Relaxed structures: I-42d MgGeAs2(100) on Amm2 BaTiO3(100)

1 cell of MgGeAs2(100) on 4 of BaTiO3(100), with [010] along [001]; the film is strained by +2.4% and −4.4% in the plane and +1.2% along its normal. The learned potential PET-MAD placed the film on the substrate, for up to three pairs of terminations. DFT then relaxed up to 6 Å on each side of the interface, with the rest of the substrate held and the rest of the film rigid, and the same atoms of each slab alone.

The interface (32 As, 20 Ba, 16 Ge, 16 Mg, 60 O and 20 Ti atoms), relaxed in r2SCAN+rVV10:
164
Lattice="4.024 4.0134 0 -8.0057 8.0268 0 0 0 57.6" pbc="T T F"
O -1.946 2.065 7.221
O 2.068 2.065 7.221
O -5.949 6.078 7.221
O -1.935 6.078 7.221
Ba -3.998 4.011 7.269
Ba 0.015 4.011 7.269
Ba -8.001 8.024 7.269
Ba -3.988 8.024 7.269
O 0.071 2.046 9.128
O -1.955 4.082 9.128
O 2.058 4.082 9.128
Ti -2.019 5.987 9.114
Ti 1.995 5.987 9.114
O -3.932 6.06 9.128
O 0.081 6.06 9.128
O -5.958 8.095 9.128
O -1.945 8.095 9.128
Ti -6.022 10 9.114
Ti -2.008 10 9.114
O -3.921 10.073 9.128
O -1.947 2.062 11.156
O 2.067 2.062 11.156
Ba -3.997 4.017 11.165
Ba 0.017 4.017 11.165
O -5.95 6.075 11.156
O -1.936 6.076 11.156
Ba -8 8.03 11.165
Ba -3.986 8.03 11.165
Ti 1.97 1.965 13.126
O 0.087 2.055 13.126
O -1.947 4.095 13.126
O 2.066 4.095 13.126
Ti -2.032 5.979 13.126
Ti 1.981 5.979 13.126
O -3.916 6.069 13.126
O 0.097 6.069 13.126
O -5.95 8.108 13.126
O -1.937 8.108 13.126
Ti -2.022 9.992 13.126
O -3.905 10.082 13.126
Ba 0.005 0.005 15.112
O -1.946 2.062 15.112
O 2.067 2.062 15.112
Ba -3.998 4.019 15.112
Ba 0.016 4.019 15.112
O -5.949 6.075 15.112
O -1.936 6.075 15.112
Ba -3.987 8.032 15.112
Ti 1.97 1.965 17.098
O 0.087 2.055 17.098
O -1.947 4.095 17.098
O 2.066 4.095 17.098
Ti -2.032 5.979 17.098
Ti 1.981 5.979 17.098
O -3.916 6.069 17.098
O 0.097 6.069 17.098
O -5.95 8.108 17.098
O -1.937 8.108 17.098
Ti -2.022 9.992 17.098
O -3.905 10.082 17.098
Ba 0.005 0.005 19.084
O -1.946 2.062 19.084
O 2.067 2.062 19.084
Ba -3.998 4.019 19.084
Ba 0.016 4.019 19.084
O -5.949 6.075 19.084
O -1.936 6.075 19.084
Ba -3.987 8.032 19.084
O -1.931 8.118 21.045
Ti 1.943 1.966 21.062
O 0.093 2.056 21.078
O -1.93 4.098 21.093
O 2.071 4.095 21.065
Ti -2.025 5.97 21.069
Ti 1.976 5.97 21.069
O -3.899 6.07 21.056
O 0.113 6.078 21.072
O -5.958 8.118 21.078
Ti -2.033 9.989 21.063
O -3.897 10.085 21.072
O -1.918 6.115 23.045
Ba -3.979 8.03 22.958
O -1.937 2.011 23.056
O 2.076 2.086 23.068
Ba 0.043 4.045 23.091
Ba -4.022 4.075 23.061
O -5.919 6.04 23.051
Ba -4.008 11.995 23.131
O -1.969 4.082 24.903
Ti 1.835 1.868 24.997
O 0.063 1.993 24.995
Ti -2.12 2.247 24.982
Ti -1.982 6.039 25.036
O 0.105 6.085 24.983
O -5.86 8.06 24.968
O -3.824 6.217 25.098
O -1.953 8.08 25.107
O -3.834 9.904 25.125
Ti -2.016 9.948 25.059
O 2.103 4.014 25.252
Mg -4.028 8.027 26.13
Ge 2.174 4.022 27.064
As -1.914 2.359 27.674
As -1.842 5.793 27.739
As -5.745 6.43 27.67
As -5.798 9.753 27.665
Ge -3.861 6.023 29.102
Ge 0.114 6.165 29.132
Mg 0.193 2.096 29.264
Mg -3.72 10.056 29.252
As -3.856 4.088 30.538
As 0.274 4.239 30.654
As -3.885 7.923 30.683
As -7.85 8.082 30.843
Mg -1.841 4.093 32.178
Ge 2.178 4.09 32.179
Ge -5.826 8.083 32.181
Mg -1.803 8.079 32.175
As -5.824 10.1 33.522
As -1.919 1.993 33.683
As -5.753 6.163 33.681
As -1.824 6.086 33.838
Mg 0.188 2.058 35.182
Ge -3.837 6.096 35.186
Ge 0.189 6.076 35.187
Mg -3.832 10.113 35.185
As -3.833 4.08 36.529
As 0.262 4.157 36.688
As -3.909 8.013 36.69
As -7.839 8.092 36.844
Mg -1.841 4.093 38.191
Ge 2.178 4.09 38.192
Ge -5.826 8.083 38.194
Mg -1.803 8.079 38.188
As -5.824 10.1 39.535
As -1.919 1.993 39.696
As -5.753 6.163 39.694
As -1.824 6.086 39.85
Mg 0.188 2.058 41.195
Ge -3.837 6.096 41.199
Ge 0.189 6.076 41.2
Mg -3.832 10.113 41.197
As -3.833 4.08 42.542
As 0.262 4.157 42.701
As -3.909 8.013 42.703
As -7.839 8.092 42.857
Mg -1.841 4.093 44.204
Ge 2.178 4.09 44.205
Ge -5.826 8.083 44.206
Mg -1.803 8.079 44.201
As -5.801 6.144 45.64
As -5.801 10.112 45.572
As -1.919 2 45.779
As -1.872 6.075 45.825
Ge -3.901 6.052 47.122
Mg 0.27 2.239 47.295
Ge 0.088 6.038 47.251
Mg -3.781 10.181 47.268
As -0.295 8.139 48.589
As -4.267 7.952 48.674
As -6.784 8.123 48.759
As 0.595 4.32 48.895
Mg -1.868 3.907 49.19
Ge -5.669 6.836 50.386

The strained slab of I-42d MgGeAs2(100) alone (32 As, 16 Ge and 16 Mg atoms), relaxed in r2SCAN+rVV10:
64
Lattice="4.024 4.0134 0 -8.0057 8.0268 0 0 0 38.4" pbc="T T F"
Ge 0.733 4.241 7.116
Mg -1.695 8.06 8.205
As -5.582 6.503 8.512
As 2.244 3.133 8.56
As 2.068 5.627 8.707
As -1.768 5.621 8.823
Mg 0.322 2.077 10.113
Mg -3.646 10.168 10.093
Ge -3.868 6.017 10.159
Ge 0.174 5.995 10.284
As -3.825 4.03 11.564
As -3.878 8.02 11.628
As 0.265 4.082 11.745
As -7.799 8.098 11.818
Mg -1.817 4.086 13.186
Ge 2.203 4.083 13.187
Ge -5.801 8.076 13.189
Mg -1.779 8.072 13.183
As -5.799 10.093 14.53
As -1.894 1.986 14.691
As -5.729 6.157 14.689
As -1.799 6.079 14.846
Mg 0.212 2.051 16.19
Ge -3.812 6.09 16.194
Ge 0.214 6.069 16.195
Mg -3.807 10.107 16.193
As -3.808 4.073 17.537
As 0.286 4.15 17.696
As -3.885 8.006 17.698
As -7.814 8.085 17.852
Mg -1.817 4.086 19.199
Ge 2.203 4.083 19.2
Ge -5.801 8.076 19.202
Mg -1.779 8.072 19.196
As -5.799 10.093 20.543
As -1.894 1.986 20.704
As -5.729 6.157 20.702
As -1.799 6.079 20.858
Mg 0.212 2.051 22.203
Ge -3.812 6.09 22.207
Ge 0.214 6.069 22.208
Mg -3.807 10.107 22.206
As -3.808 4.073 23.549
As 0.286 4.15 23.709
As -3.885 8.006 23.711
As -7.814 8.085 23.865
Mg -1.817 4.086 25.212
Ge 2.203 4.083 25.213
Ge -5.801 8.076 25.215
Mg -1.779 8.072 25.209
As -5.777 6.137 26.648
As -5.776 10.105 26.579
As -1.894 1.993 26.787
As -1.848 6.068 26.833
Ge -3.876 6.045 28.13
Mg 0.294 2.232 28.303
Ge 0.112 6.031 28.259
Mg -3.756 10.175 28.276
As -0.271 8.132 29.597
As -4.242 7.945 29.682
As -6.759 8.116 29.767
As 0.62 4.313 29.903
Mg -1.843 3.9 30.198
Ge -5.645 6.829 31.394

The interface (32 As, 20 Ba, 16 Ge, 16 Mg, 60 O and 20 Ti atoms), relaxed in r2SCAN+rVV10:
164
Lattice="4.024 4.0134 0 -8.0057 8.0268 0 0 0 57.6" pbc="T T F"
O 0.157 2.098 6.986
O -1.902 4.159 6.988
O 2.112 4.159 6.988
O -3.846 6.111 6.986
O 0.167 6.111 6.986
O -5.905 8.173 6.988
O -1.891 8.173 6.988
O -3.835 10.124 6.986
Ti 1.956 1.95 7.107
Ti -2.047 5.964 7.107
Ti 1.967 5.963 7.107
Ti -2.036 9.977 7.107
Ba -3.994 4.019 8.904
Ba 0.019 4.019 8.904
Ba -7.997 8.033 8.904
Ba -3.984 8.033 8.904
O -1.939 2.068 8.986
O 2.075 2.068 8.986
O -5.942 6.081 8.986
O -1.928 6.081 8.986
Ti 1.951 1.947 10.989
O 0.108 2.064 10.973
O -1.936 4.114 10.973
O 2.077 4.114 10.973
Ti -2.051 5.961 10.989
Ti 1.962 5.961 10.989
O -3.895 6.078 10.973
O 0.118 6.078 10.973
O -5.939 8.127 10.973
O -1.926 8.127 10.973
Ti -2.041 9.974 10.989
O -3.884 10.091 10.973
Ba 0.005 0.005 12.954
O -1.946 2.062 12.954
O 2.067 2.062 12.954
Ba -3.998 4.019 12.954
Ba 0.016 4.019 12.954
O -5.949 6.075 12.954
O -1.936 6.075 12.954
Ba -3.987 8.032 12.954
Ti 1.97 1.965 14.939
O 0.087 2.055 14.939
O -1.947 4.095 14.939
O 2.066 4.095 14.939
Ti -2.032 5.979 14.939
Ti 1.981 5.979 14.939
O -3.916 6.069 14.939
O 0.097 6.069 14.939
O -5.95 8.108 14.939
O -1.937 8.108 14.939
Ti -2.022 9.992 14.939
O -3.905 10.082 14.939
Ba 0.005 0.005 16.925
O -1.946 2.062 16.925
O 2.067 2.062 16.925
Ba -3.998 4.019 16.925
Ba 0.016 4.019 16.925
O -5.949 6.075 16.925
O -1.936 6.075 16.925
Ba -3.987 8.032 16.925
Ti 1.97 1.965 18.911
O 0.087 2.055 18.911
O -1.947 4.095 18.911
O 2.066 4.095 18.911
Ti -2.032 5.979 18.911
Ti 1.981 5.979 18.911
O -3.916 6.069 18.911
O 0.097 6.069 18.911
O -5.95 8.108 18.911
O -1.937 8.108 18.911
Ti -2.022 9.992 18.911
O -3.905 10.082 18.911
O -1.953 2.056 20.919
O 2.06 2.077 20.86
Ba -4.018 4.048 20.896
Ba 0.019 4.026 20.893
O -5.954 6.069 20.913
O -1.919 6.067 20.858
Ba -7.976 8.01 20.898
Ba -3.985 8.033 20.899
Ti 2.01 6.017 22.773
O 0.026 2.058 22.948
O 2.067 4.139 22.937
O -3.938 6.059 22.898
O 0.133 6.079 22.925
O -5.961 8.073 22.927
O -1.935 8.117 22.923
Ti -2.009 10.01 22.911
O -3.885 10.07 22.905
Ti 1.974 1.968 22.959
O -1.936 4.03 22.954
Ti -2.029 6 22.963
O 2.102 2.099 24.724
O -1.936 6.082 24.745
Ba -3.983 4.022 24.872
Ba 0.038 4.042 24.885
Ba 4.014 4.016 24.898
Ba -3.984 8.041 24.878
O -5.938 6.066 24.988
O 1.996 6.034 25.258
Mg -5.979 6.007 26.979
Ge -1.935 2.111 27.085
As 0.299 2.001 27.652
As -0.17 6.212 27.817
As -4.322 9.827 27.835
As -3.646 5.991 28.076
Mg 0.041 3.961 29.387
Ge -3.927 8.056 29.419
Mg -3.939 11.981 29.353
Ge -3.989 4.016 29.484
As -1.956 8.013 30.813
As -2.034 3.9 30.913
As -5.873 8.072 30.907
As 2.064 3.999 31.044
Ge -1.971 1.99 32.413
Mg -5.949 5.981 32.409
Mg -1.964 6.008 32.412
Ge -5.942 10.004 32.414
As 0.046 1.98 33.756
As 0.137 6.08 33.917
As -4.023 9.926 33.915
As -3.956 5.996 34.071
Ge -3.952 3.983 35.421
Mg 0.066 3.974 35.415
Mg -7.978 8.015 35.418
Ge -3.961 8.009 35.419
As -1.945 8 36.762
As -2.033 3.906 36.921
As -5.878 8.087 36.923
As 2.059 3.99 37.078
Ge -1.971 1.99 38.426
Mg -5.949 5.981 38.422
Mg -1.964 6.008 38.425
Ge -5.942 10.004 38.427
As 0.046 1.98 39.769
As 0.137 6.08 39.93
As -4.023 9.926 39.928
As -3.956 5.996 40.084
Ge -3.952 3.983 41.434
Mg 0.066 3.974 41.428
Mg -7.978 8.015 41.431
Ge -3.961 8.009 41.432
As -1.945 8 42.775
As -2.033 3.906 42.934
As -5.878 8.087 42.936
As 2.059 3.99 43.09
Ge -1.971 1.99 44.439
Mg -5.949 5.981 44.435
Mg -1.964 6.008 44.437
Ge -5.942 10.004 44.44
As 0.034 1.958 45.805
As -4.004 9.974 45.873
As 0.13 6.081 46.013
As -3.945 6.045 46.059
Ge -3.917 8.073 47.356
Mg -0.115 3.893 47.528
Ge -3.913 4.085 47.484
Mg -4.023 11.977 47.501
As -1.989 8.487 48.822
As -5.816 8.444 48.907
As 2.025 2.935 48.992
As -2.197 3.572 49.129
Mg -1.777 6.035 49.423
Ge -4.696 9.844 50.62

The interface (32 As, 20 Ba, 16 Ge, 16 Mg, 60 O and 20 Ti atoms), relaxed in r2SCAN+rVV10:
164
Lattice="4.024 4.0134 0 -8.0057 8.0268 0 0 0 56" pbc="T T F"
O -1.946 2.065 6.616
O 2.068 2.065 6.616
O -5.949 6.078 6.616
O -1.935 6.078 6.616
Ba -3.998 4.011 6.663
Ba 0.015 4.011 6.663
Ba -8.001 8.024 6.663
Ba -3.988 8.024 6.663
O 0.071 2.046 8.522
O -1.955 4.082 8.522
O 2.058 4.082 8.522
Ti -2.019 5.987 8.508
Ti 1.995 5.987 8.508
O -3.932 6.06 8.522
O 0.081 6.06 8.522
O -5.958 8.095 8.522
O -1.945 8.095 8.522
Ti -6.022 10 8.508
Ti -2.008 10 8.508
O -3.921 10.073 8.522
O -1.947 2.062 10.551
O 2.067 2.062 10.551
Ba -3.997 4.017 10.559
Ba 0.017 4.017 10.559
O -5.95 6.075 10.551
O -1.936 6.076 10.551
Ba -8 8.03 10.559
Ba -3.986 8.03 10.559
Ti 1.97 1.965 12.521
O 0.087 2.055 12.521
O -1.947 4.095 12.521
O 2.066 4.095 12.521
Ti -2.032 5.979 12.521
Ti 1.981 5.979 12.521
O -3.916 6.069 12.521
O 0.097 6.069 12.521
O -5.95 8.108 12.521
O -1.937 8.108 12.521
Ti -2.022 9.992 12.521
O -3.905 10.082 12.521
Ba 0.005 0.005 14.507
O -1.946 2.062 14.507
O 2.067 2.062 14.507
Ba -3.998 4.019 14.507
Ba 0.016 4.019 14.507
O -5.949 6.075 14.507
O -1.936 6.075 14.507
Ba -3.987 8.032 14.507
Ti 1.97 1.965 16.492
O 0.087 2.055 16.492
O -1.947 4.095 16.492
O 2.066 4.095 16.492
Ti -2.032 5.979 16.492
Ti 1.981 5.979 16.492
O -3.916 6.069 16.492
O 0.097 6.069 16.492
O -5.95 8.108 16.492
O -1.937 8.108 16.492
Ti -2.022 9.992 16.492
O -3.905 10.082 16.492
Ba 0.005 0.005 18.478
O -1.946 2.062 18.478
O 2.067 2.062 18.478
Ba -3.998 4.019 18.478
Ba 0.016 4.019 18.478
O -5.949 6.075 18.478
O -1.936 6.075 18.478
Ba -3.987 8.032 18.478
Ti -1.999 2.021 20.373
Ti -5.973 6.054 20.419
Ti -1.941 6.066 20.377
Ti -5.973 10.045 20.43
O 0 2.034 20.506
O -1.969 4.05 20.506
O 2.021 4.07 20.483
O -3.911 6.066 20.518
O 0.049 6.053 20.465
O -1.918 8.049 20.501
O -5.971 8.074 20.471
O -3.946 10.059 20.466
Ba -7.988 8.022 22.337
Ba 0.015 3.981 22.396
Ba -3.918 4.111 22.413
Ba -3.957 8.118 22.394
O 2.023 2.073 22.509
O -5.943 6.076 22.453
O 1.854 6.028 22.642
O -1.753 6.022 22.696
O -0.076 1.801 24.304
Ti -5.98 6.191 24.331
O -3.854 6.154 24.314
Ti 1.9 1.924 24.431
Ti 2.146 5.837 24.428
O -5.909 8.07 24.376
O -1.878 8.167 24.446
O -3.938 10.158 24.371
Ti -1.896 6.388 24.483
O 1.594 3.981 24.715
O -1.886 3.57 25.167
O -0.169 6.031 25.268
Mg -0.056 4.149 26.021
As -4.133 6.054 26.199
As -4.197 10.38 26.238
Mg -3.385 3.446 26.552
Ge 0.663 0.712 27.016
Ge -3.681 8.199 27.316
As 2.364 4.563 28.068
As -1.446 8.021 28.277
As -1.538 4.172 28.433
As -5.658 8.254 28.719
Ge -1.583 2.225 29.841
Mg 2.421 2.551 29.846
Ge -1.571 6.158 29.845
Mg -5.58 6.019 29.933
As 0.434 6.219 31.195
As 0.346 2.125 31.354
As -3.499 6.306 31.356
As -3.568 10.235 31.51
Mg -3.57 4.2 32.854
Mg 0.415 4.227 32.857
Ge -7.598 8.235 32.858
Ge -3.564 8.222 32.86
As -5.581 8.226 34.201
As 2.516 4.299 34.362
As -1.645 8.145 34.36
As -1.578 4.215 34.517
Ge -1.573 2.202 35.866
Mg -5.6 6.234 35.864
Ge -1.583 6.228 35.865
Mg -5.561 10.22 35.861
As 0.434 6.219 37.208
As 0.346 2.125 37.367
As -3.499 6.306 37.369
As -3.568 10.235 37.523
Mg -3.57 4.2 38.867
Mg 0.415 4.227 38.87
Ge -7.598 8.235 38.871
Ge -3.564 8.222 38.873
As -5.581 8.226 40.214
As 2.516 4.299 40.375
As -1.645 8.145 40.373
As -1.578 4.215 40.529
Ge -1.573 2.202 41.879
Mg -5.6 6.234 41.877
Ge -1.583 6.228 41.878
Mg -5.561 10.22 41.874
As 0.434 6.219 43.221
As 0.346 2.125 43.38
As -3.499 6.306 43.382
As -3.568 10.235 43.536
Mg -3.781 4.172 44.773
Mg 0.506 4.235 44.911
Ge -7.58 8.217 44.892
Ge -3.543 8.259 44.918
As -1.736 4.144 46.22
As -5.564 8.221 46.322
As 2.655 4.338 46.501
As -1.699 7.995 46.494
Mg -4.61 6.064 47.478
Mg 1.718 2.323 47.703
Ge -1.799 2.353 47.825
Ge -1.964 5.922 47.855
As 0.114 5.6 49.22
As -0.035 3.135 49.453

The strained slab of I-42d MgGeAs2(100) alone (32 As, 16 Ge and 16 Mg atoms), relaxed in r2SCAN+rVV10:
64
Lattice="4.024 4.0134 0 -8.0057 8.0268 0 0 0 38.4" pbc="T T F"
As -4.534 6.765 7.128
As -2.977 10.607 7.372
Ge 0.668 0.69 8.713
Mg -3.728 4.992 8.849
Ge -3.74 8.504 8.76
Mg 0.551 3.355 9.047
As 2.619 4.431 10.083
As -1.712 8.126 10.108
As -1.599 4.288 10.245
As -5.556 8.478 10.336
Ge -1.641 2.267 11.65
Mg -5.635 6.261 11.654
Ge -1.581 6.295 11.676
Mg 2.448 2.498 11.784
As 0.408 6.301 13.028
As 0.32 2.207 13.187
As -3.525 6.388 13.189
As -3.594 10.317 13.343
Mg -3.596 4.282 14.687
Mg 0.389 4.309 14.69
Ge -7.623 8.317 14.691
Ge -3.59 8.304 14.693
As -5.607 8.307 16.034
As 2.49 4.381 16.195
As -1.67 8.227 16.193
As -1.603 4.297 16.35
Ge -1.599 2.284 17.699
Mg -5.625 6.316 17.697
Ge -1.609 6.31 17.698
Mg -5.587 10.302 17.694
As 0.408 6.301 19.041
As 0.32 2.207 19.2
As -3.525 6.388 19.202
As -3.594 10.317 19.356
Mg -3.596 4.282 20.7
Mg 0.389 4.309 20.703
Ge -7.623 8.317 20.704
Ge -3.59 8.304 20.706
As -5.607 8.307 22.047
As 2.49 4.381 22.208
As -1.67 8.227 22.206
As -1.603 4.297 22.363
Ge -1.599 2.284 23.712
Mg -5.625 6.316 23.709
Ge -1.609 6.31 23.711
Mg -5.587 10.302 23.707
As 0.408 6.301 25.054
As 0.32 2.207 25.213
As -3.525 6.388 25.215
As -3.594 10.317 25.369
Mg -3.806 4.254 26.607
Mg 0.48 4.317 26.744
Ge -7.605 8.299 26.726
Ge -3.568 8.341 26.751
As -1.761 4.226 28.053
As -5.589 8.303 28.155
As 2.63 4.42 28.334
As -1.724 8.077 28.327
Mg -4.635 6.146 29.311
Mg 1.693 2.405 29.536
Ge -1.824 2.435 29.658
Ge -1.989 6.004 29.688
As 0.088 5.682 31.053
As -0.06 3.217 31.287
